Relaxed point defects in TiCu4S4 (I-42m)

Each is one defect in a periodic cell, named by the atoms that it adds and removes. Nearby atoms may have rearranged, and its site needn't be the most stable one. Unless it was free, the lattice is the bulk crystal's, which may come from another functional.

P in place of one S atom (Cu32PS31Ti8, charge +3), loosely relaxed in r2SCAN:
72
Lattice="0 10.7781 0 10.7781 0 0 2.6945 2.6945 -10.6523" pbc="T T T"
Cu 13.462 8.098 -10.648
Cu 8.077 13.467 -10.648
Cu 4.623 4.625 -9.896
S 6.769 4.033 -9.305
S 12.121 4.033 -9.3
S 4.03 6.77 -9.308
S 9.42 6.756 -9.332
S 6.764 9.441 -9.332
S 12.142 9.438 -9.293
S 4.033 12.12 -9.297
S 9.438 12.144 -9.306
Ti 2.7 2.7 -7.998
Cu 5.391 2.704 -7.97
Ti 8.101 2.696 -7.98
Cu 10.787 2.7 -7.961
Cu 2.714 5.382 -7.976
Cu 8.092 5.405 -7.977
Ti 2.697 8.092 -7.976
Cu 5.402 8.091 -7.977
Ti 8.107 8.117 -8.017
Cu 10.789 8.072 -7.983
Cu 2.697 10.79 -7.953
Cu 8.089 10.795 -7.983
S 9.411 4.028 -6.651
S 6.798 6.795 -6.678
S 12.162 6.77 -6.654
S 4.034 9.413 -6.666
S 9.418 9.418 -6.673
S 4.007 4.002 -6.62
S 6.779 12.164 -6.636
S 12.16 12.163 -6.642
Cu 5.42 5.418 -5.499
Cu 10.787 5.399 -5.415
Cu 5.398 10.781 -5.414
Cu 10.772 10.781 -5.428
Cu 8.122 8.125 -5.265
Cu 2.687 2.689 -5.233
Cu 8.088 2.719 -5.242
Cu 2.712 8.099 -5.223
S 6.734 4.082 -4.056
S 4.073 6.724 -4.07
S 4.097 1.333 -4.015
S 9.457 1.317 -4.018
S 1.324 4.081 -4.002
S 9.451 6.712 -3.997
S 6.708 9.444 -3.988
S 1.308 9.457 -4.024
Ti 5.398 5.412 -2.778
Cu 5.435 2.707 -2.686
Cu 10.77 2.69 -2.69
Cu 2.701 5.417 -2.687
Cu 8.091 5.405 -2.65
Ti 10.792 5.395 -2.674
Cu 10.782 8.09 -2.665
Cu 2.694 10.763 -2.718
Ti 5.399 10.801 -2.669
Cu 8.086 10.778 -2.671
Ti 10.772 10.779 -2.689
Cu 5.413 8.085 -2.626
S 1.351 1.343 -1.402
S 4.112 4.117 -1.439
S 9.442 4.068 -1.359
S 1.328 6.735 -1.353
P 6.742 6.73 -1.361
S 4.058 9.451 -1.365
S 6.727 1.337 -1.341
S 9.456 9.462 -1.333
Cu 8.04 8.018 -0.115
Cu 0.037 0.03 -0.002
Cu 8.108 2.693 -0.011
Cu 5.388 5.396 -0.03
Cu 2.697 8.098 -0.013

P in place of one S atom (Cu32PS31Ti8, charge +2, atomic moments summing to 0.8 μB), relaxed in r2SCAN:
72
Lattice="0 10.7781 0 10.7781 0 0 2.6945 2.6945 -10.6523" pbc="T T T"
Cu 8.066 2.703 -10.647
Cu 13.462 8.081 -10.649
S 6.744 4.039 -9.285
S 12.146 4.03 -9.326
S 4.028 6.742 -9.304
S 9.425 6.743 -9.298
S 6.765 9.425 -9.31
S 12.148 9.425 -9.295
S 4.032 12.117 -9.342
S 9.423 12.145 -9.305
Ti 2.702 2.678 -8.043
Cu 5.392 2.701 -7.952
Ti 8.106 2.707 -7.973
Cu 10.787 2.704 -7.97
Cu 2.711 5.392 -7.967
Cu 8.089 5.401 -7.958
Ti 2.711 8.094 -7.972
Cu 5.409 8.084 -7.979
Ti 8.095 8.093 -7.984
Cu 10.787 8.091 -7.978
Cu 2.715 10.778 -7.963
Cu 8.096 10.789 -7.982
P 4.033 4.031 -6.689
S 12.173 6.77 -6.651
S 6.778 12.167 -6.655
S 12.186 12.169 -6.656
S 9.417 4.018 -6.644
S 6.786 6.776 -6.625
S 4.038 9.397 -6.646
S 9.418 9.413 -6.646
Cu 5.322 5.338 -5.484
Cu 10.779 5.401 -5.416
Cu 5.403 10.791 -5.41
Cu 10.809 10.792 -5.446
Cu 2.731 2.75 -5.262
Cu 8.099 2.707 -5.225
Cu 2.717 8.088 -5.229
Cu 8.107 8.103 -5.249
S 4.067 1.329 -4.016
S 9.469 1.316 -4.023
S 1.329 4.068 -4.013
S 6.702 4.082 -4.019
S 4.094 6.711 -4.006
S 9.469 6.715 -3.997
S 1.331 9.454 -4.013
S 6.718 9.471 -4.002
Cu 5.396 2.699 -2.672
Cu 10.782 2.691 -2.674
Cu 2.699 5.385 -2.676
Ti 5.396 5.396 -2.674
Cu 8.08 5.386 -2.679
Ti 10.785 5.394 -2.681
Cu 5.404 8.086 -2.67
Cu 10.798 8.086 -2.665
Cu 2.694 10.774 -2.679
Ti 5.394 10.784 -2.681
Cu 8.089 10.782 -2.668
Ti 10.781 10.78 -2.697
S 1.345 1.347 -1.373
S 4.064 4.052 -1.351
S 9.448 4.064 -1.356
S 1.338 6.717 -1.352
S 4.06 9.445 -1.367
S 9.454 9.445 -1.358
S 6.717 1.334 -1.341
S 6.729 6.721 -1.344
Cu 2.712 2.699 -0.015
Cu 8.099 2.678 -0.004
Cu 5.4 5.377 -0.001
Cu 2.696 8.081 -0.007
Cu 8.091 8.085 -0.011
Cu 0.015 10.785 -0.043

P in place of one S atom (Cu32PS31Ti8, charge +1), loosely relaxed in r2SCAN:
72
Lattice="0 10.7781 0 10.7781 0 0 2.6945 2.6945 -10.6523" pbc="T T T"
Cu 2.725 2.731 -10.651
Cu 4.633 4.626 -9.903
S 6.776 4.035 -9.312
S 12.126 4.036 -9.296
S 4.035 6.77 -9.31
S 9.432 6.756 -9.321
S 6.773 9.439 -9.33
S 12.156 9.444 -9.318
S 4.03 12.126 -9.301
S 9.437 12.147 -9.307
Ti 2.698 2.699 -7.984
Cu 5.385 2.713 -7.985
Ti 8.099 2.698 -7.975
Cu 10.789 2.699 -7.967
Cu 2.717 5.387 -7.98
Cu 8.098 5.4 -7.977
Ti 2.695 8.097 -7.982
Cu 5.404 8.09 -7.981
Ti 8.112 8.106 -8.01
Cu 10.799 8.097 -7.995
Cu 2.702 10.788 -7.967
Cu 8.092 10.795 -7.986
S 9.417 4.026 -6.651
S 6.797 6.796 -6.673
S 12.156 6.775 -6.658
S 4.036 9.42 -6.668
S 9.423 9.419 -6.666
S 6.774 12.159 -6.652
S 4.006 4.006 -6.627
S 12.161 12.158 -6.644
Cu 5.403 5.415 -5.492
Cu 10.767 5.42 -5.405
Cu 5.409 10.777 -5.407
Cu 10.782 10.785 -5.421
Cu 8.127 8.125 -5.263
Cu 2.69 2.687 -5.237
Cu 8.101 2.706 -5.242
Cu 2.707 8.112 -5.248
S 6.735 4.076 -4.062
S 4.062 6.736 -4.076
S 4.089 1.334 -4.012
S 9.455 1.312 -4.018
S 1.32 4.08 -4.017
S 9.414 6.699 -3.961
S 6.697 9.431 -3.976
S 1.313 9.456 -4.013
Ti 5.415 5.43 -2.785
Cu 5.415 2.714 -2.677
Cu 10.773 2.686 -2.704
Cu 2.704 5.4 -2.699
Ti 10.788 5.386 -2.671
Cu 10.771 8.083 -2.671
Cu 2.69 10.77 -2.703
Ti 5.386 10.802 -2.671
Cu 8.082 10.772 -2.675
Ti 10.776 10.775 -2.687
Cu 8.07 5.366 -2.577
Cu 5.401 8.071 -2.599
S 1.347 1.349 -1.398
S 6.731 1.343 -1.353
S 9.475 4.028 -1.351
S 4.114 4.127 -1.438
S 1.343 6.734 -1.367
P 6.745 6.757 -1.379
S 4.042 9.463 -1.361
S 9.455 9.466 -1.334
Cu 8.03 8.039 -0.116
Cu 8.095 2.691 -0.01
Cu 0.006 5.4 -0.006
Cu 5.398 5.391 -0.031
Cu 2.696 8.093 -0.013
Cu 5.395 10.764 -0.001

P in place of one S atom (Cu32PS31Ti8, atomic moments summing to 0.8 μB), relaxed in r2SCAN:
72
Lattice="0 10.7781 0 10.7781 0 0 2.6945 2.6945 -10.6523" pbc="T T T"
Cu 2.729 2.729 -10.647
Cu 4.631 4.627 -9.898
S 6.78 4.04 -9.312
S 12.127 4.037 -9.299
S 4.036 6.777 -9.308
S 9.429 6.758 -9.316
S 6.764 9.436 -9.32
S 12.156 9.441 -9.313
S 4.033 12.126 -9.299
S 9.433 12.151 -9.306
Ti 2.699 2.701 -7.983
Cu 5.386 2.719 -7.988
Ti 8.098 2.7 -7.975
Cu 10.789 2.7 -7.969
Cu 2.718 5.389 -7.982
Cu 8.096 5.401 -7.973
Ti 2.696 8.1 -7.978
Cu 5.401 8.093 -7.978
Ti 8.102 8.103 -8.004
Cu 10.795 8.097 -7.99
Cu 2.702 10.789 -7.967
Cu 8.092 10.795 -7.984
S 9.415 4.029 -6.653
S 6.787 6.79 -6.664
S 12.161 6.776 -6.654
S 4.031 9.42 -6.661
S 9.415 9.416 -6.66
S 6.772 12.165 -6.654
S 4.003 4.008 -6.629
S 12.161 12.162 -6.645
Cu 5.398 5.4 -5.471
Cu 10.778 5.413 -5.41
Cu 5.406 10.784 -5.413
Cu 10.783 10.784 -5.42
Cu 8.112 8.107 -5.259
Cu 2.696 2.69 -5.236
Cu 8.106 2.708 -5.243
Cu 2.712 8.109 -5.248
S 6.726 4.067 -4.06
S 4.066 6.728 -4.067
S 4.079 1.324 -4.015
S 9.459 1.316 -4.016
S 1.316 4.073 -4.021
S 9.443 6.704 -3.98
S 1.316 9.457 -4.016
S 6.707 9.455 -3.994
Ti 5.412 5.422 -2.755
Cu 5.402 2.709 -2.688
Cu 10.771 2.691 -2.694
Cu 2.702 5.397 -2.708
Ti 10.79 5.387 -2.678
Cu 10.78 8.082 -2.674
Cu 2.691 10.769 -2.695
Ti 5.389 10.795 -2.68
Cu 8.083 10.78 -2.671
Ti 10.777 10.777 -2.688
Cu 8.074 5.375 -2.613
Cu 5.409 8.076 -2.629
S 1.348 1.35 -1.395
S 6.728 1.346 -1.357
S 9.468 4.039 -1.352
S 4.098 4.109 -1.426
S 1.347 6.73 -1.364
P 6.747 6.749 -1.375
S 4.05 9.457 -1.363
S 9.465 9.465 -1.34
Cu 8.034 8.041 -0.107
Cu 8.09 2.7 -0.012
Cu 0.004 5.398 -0.008
Cu 5.398 5.392 -0.038
Cu 2.701 8.09 -0.015
Cu 5.396 10.77 -0.006

P in place of one S atom (Cu72PS71Ti18, charge -1), relaxed in r2SCAN:
162
Lattice="8.0836 8.0836 -10.6523 8.0836 8.0836 10.6523 8.0836 -8.0836 10.6523" pbc="T T T"
Ti 8.08 8.08 -7.986
S 9.4 9.399 -6.653
S 6.764 6.765 -6.647
Cu 5.397 5.398 -5.397
Cu 10.766 5.404 -5.401
Cu 10.772 10.773 -5.404
Cu 8.086 8.084 -5.243
S 6.709 4.068 -4.001
S 12.094 4.076 -4.011
S 9.452 6.71 -3.991
S 12.097 9.458 -4.004
Cu 5.383 2.694 -2.672
Cu 10.786 2.694 -2.676
Ti 5.391 5.391 -2.67
Cu 8.085 5.373 -2.665
Ti 10.779 5.388 -2.673
Cu 13.47 5.382 -2.67
Cu 10.784 8.082 -2.669
Ti 10.777 10.776 -2.672
Cu 13.472 10.774 -2.673
S 12.12 1.334 -1.354
S 14.829 4.051 -1.354
P 1.342 1.341 -1.331
S 6.717 1.334 -1.344
S 9.45 4.048 -1.345
S 4.066 4.064 -1.344
S 6.729 6.728 -1.35
S 12.113 6.723 -1.348
S 9.441 9.44 -1.346
S 14.831 9.446 -1.342
S 12.109 12.108 -1.349
S 14.806 14.805 -1.342
Cu 2.644 2.637 -0.069
Cu 0.016 0.016 -0.014
Cu 5.366 0 0.002
Cu 10.797 0 0
Cu 8.083 2.698 -0.001
Cu 13.477 2.691 -0.002
Cu 5.392 5.391 0.002
Cu 10.786 5.381 0.004
Cu 8.084 8.083 0.004
Cu 13.456 8.084 0.003
Cu 10.777 10.776 0.003
Cu 13.462 13.462 -0.003
S 9.45 1.336 1.344
S 14.834 6.722 1.343
S 4.062 1.342 1.366
S 14.828 1.332 1.356
S 6.725 4.052 1.35
S 12.125 4.055 1.35
S 9.449 6.723 1.35
S 12.118 9.45 1.353
S 14.827 12.113 1.359
Cu 2.701 -0.002 2.668
Ti 5.392 0.003 2.675
Cu 8.086 0 2.664
Ti 10.78 0.001 2.675
Cu 13.47 0.004 2.675
Cu 5.394 2.696 2.687
Cu 10.789 2.697 2.669
Cu 16.165 2.7 2.669
Ti 5.389 5.389 2.673
Cu 8.088 5.383 2.67
Ti 10.787 5.388 2.677
Cu 13.479 5.395 2.677
Ti 16.171 5.392 2.675
Cu 10.79 8.085 2.673
Cu 16.166 8.086 2.664
Ti 10.778 10.778 2.682
Cu 13.472 10.781 2.685
Ti 16.168 10.78 2.675
Cu 16.172 13.471 2.675
S 4.072 -1.317 4.007
S 9.46 -1.312 4.005
S 6.717 1.315 4.006
S 12.097 1.32 4.008
S 4.073 4.073 4.013
S 9.467 4.068 3.999
S 14.85 4.073 4.008
S 6.711 6.71 3.989
S 12.105 6.709 4.003
S 17.483 6.716 4.006
S 9.455 9.455 3.996
S 14.854 9.461 4.005
S 12.094 12.094 4.019
S 17.489 12.097 4.007
Cu 8.092 -2.692 5.25
Cu 8.087 2.7 5.243
Cu 8.077 8.077 5.248
Cu 18.869 8.086 5.242
Cu 13.488 2.683 5.253
Cu 13.476 8.092 5.25
Cu 5.396 0.001 5.407
Cu 10.781 0.007 5.412
Cu 5.404 5.402 5.398
Cu 10.776 5.401 5.408
Cu 16.172 5.396 5.408
Cu 10.766 10.765 5.414
Cu 16.177 10.779 5.41
S 9.4 -4.01 6.65
S 6.759 4.005 6.645
S 12.158 4.009 6.642
S 17.541 4.012 6.65
S 9.396 6.746 6.633
S 20.174 6.76 6.644
S 12.155 9.399 6.65
S 6.763 -1.376 6.652
S 12.15 -1.376 6.652
S 9.401 1.38 6.652
S 14.794 1.37 6.661
S 14.793 6.765 6.652
S 17.546 9.4 6.652
Cu 8.111 -5.413 8.004
Ti 8.08 -2.704 7.98
Cu 10.779 -2.703 7.982
Cu 8.085 0 7.988
Cu 13.457 0.001 7.986
Ti 8.081 2.7 7.981
Cu 10.778 2.7 7.978
Ti 13.471 2.695 7.98
Cu 16.166 2.698 7.983
Cu 8.071 5.387 7.976
Cu 13.468 5.386 7.981
Cu 18.86 5.388 7.98
Ti 8.093 8.093 7.996
Cu 10.755 8.109 8.005
Ti 13.463 8.08 7.979
Cu 16.168 8.085 7.989
Ti 18.867 8.081 7.98
Cu 21.557 8.07 7.975
S 9.419 -1.367 9.308
S 12.132 1.365 9.307
S 9.419 4.035 9.299
S 14.808 4.029 9.304
S 12.135 6.745 9.298
S 17.53 6.747 9.311
Cu 8.085 -2.718 10.654
Cu 10.781 -0.002 10.652
Cu 8.084 2.711 10.653
Cu 13.467 2.7 10.655
Cu 10.776 5.393 10.65
Cu 16.169 5.372 10.655
S 9.428 -4.021 12.017
S 12.134 -1.36 12.003
S 9.42 1.367 11.997
S 14.808 1.366 12.003
S 12.138 4.04 12.002
S 17.532 4.033 12.005
S 9.418 6.747 12.007
S 20.197 6.745 12.011
S 14.808 6.752 11.995
Cu 10.779 -2.691 13.338
Cu 13.467 0.004 13.323
Cu 10.781 2.705 13.32
Ti 13.472 2.703 13.328
Cu 16.168 2.707 13.325
Cu 13.479 5.396 13.328
Cu 18.864 5.388 13.338
S 12.151 1.383 14.65
S 14.793 4.021 14.655
Cu 13.486 2.689 16.057
S 14.829 1.312 17.286
